Relaxed structures: La2S2Po

In La2S2Po, one Po atom in 6 was replaced by Sb or Bi. All runs used one cell of 30 atoms, in which the atoms and the lattice relaxed.

La2S2Po (P-3m1), relaxed in PBEsol (VASP):
{"group": "P-3m1", "cell": {"a": 4.701, "c": 7.817}, "sites": [["La", "2d", "1/3", "2/3", 0.2714], ["Po", "1a", 0, 0, 0], ["S", "2d", "1/3", "2/3", 0.6357]]}

Sb substituting for Po in La2S2Po (P-3m1), 1 in 6, spin-polarized, relaxed in r2SCAN (VASP):
{"group": "P-31m", "cell": {"a": 8.228, "c": 15.998}, "sites": [["La", "6k", 0, 0.3293, 0.1365], ["La", "6k", 0, 0.334, 0.6362], ["Po", "1b", 0, 0, 0.5], ["Po", "2c", "1/3", "2/3", 0], ["Po", "2d", "1/3", "2/3", 0.5], ["S", "6k", 0, 0.3319, 0.3175], ["S", "6k", 0, 0.3361, 0.8175], ["Sb", "1a", 0, 0, 0]]}

Sb substituting for Po in La2S2Po (P-3m1), 1 in 6, spin-polarized, relaxed in PBEsol (VASP):
{"group": "P-31m", "cell": {"a": 8.127, "c": 15.646}, "sites": [["La", "6k", 0, 0.3279, 0.135], ["La", "6k", 0, 0.3342, 0.6361], ["Po", "1b", 0, 0, 0.5], ["Po", "2c", "1/3", "2/3", 0], ["Po", "2d", "1/3", "2/3", 0.5], ["S", "6k", 0, 0.3314, 0.3178], ["S", "6k", 0, 0.3372, 0.8184], ["Sb", "1a", 0, 0, 0]]}

Bi substituting for Po in La2S2Po (P-3m1), 1 in 6, spin-polarized, relaxed in r2SCAN (VASP):
{"group": "P-31m", "cell": {"a": 8.233, "c": 16.035}, "sites": [["Bi", "1a", 0, 0, 0], ["La", "6k", 0, 0.3315, 0.1377], ["La", "6k", 0, 0.3337, 0.6357], ["Po", "1b", 0, 0, 0.5], ["Po", "2c", "1/3", "2/3", 0], ["Po", "2d", "1/3", "2/3", 0.5], ["S", "6k", 0, 0.3325, 0.3183], ["S", "6k", 0, 0.3346, 0.8166]]}

Bi substituting for Po in La2S2Po (P-3m1), 1 in 6, spin-polarized, relaxed in PBEsol (VASP):
{"group": "P-31m", "cell": {"a": 8.132, "c": 15.693}, "sites": [["Bi", "1a", 0, 0, 0], ["La", "6k", 0, 0.3311, 0.1367], ["La", "6k", 0, 0.3337, 0.6355], ["Po", "1b", 0, 0, 0.5], ["Po", "2c", "1/3", "2/3", 0], ["Po", "2d", "1/3", "2/3", 0.5], ["S", "6k", 0, 0.3324, 0.3186], ["S", "6k", 0, 0.3351, 0.8174]]}
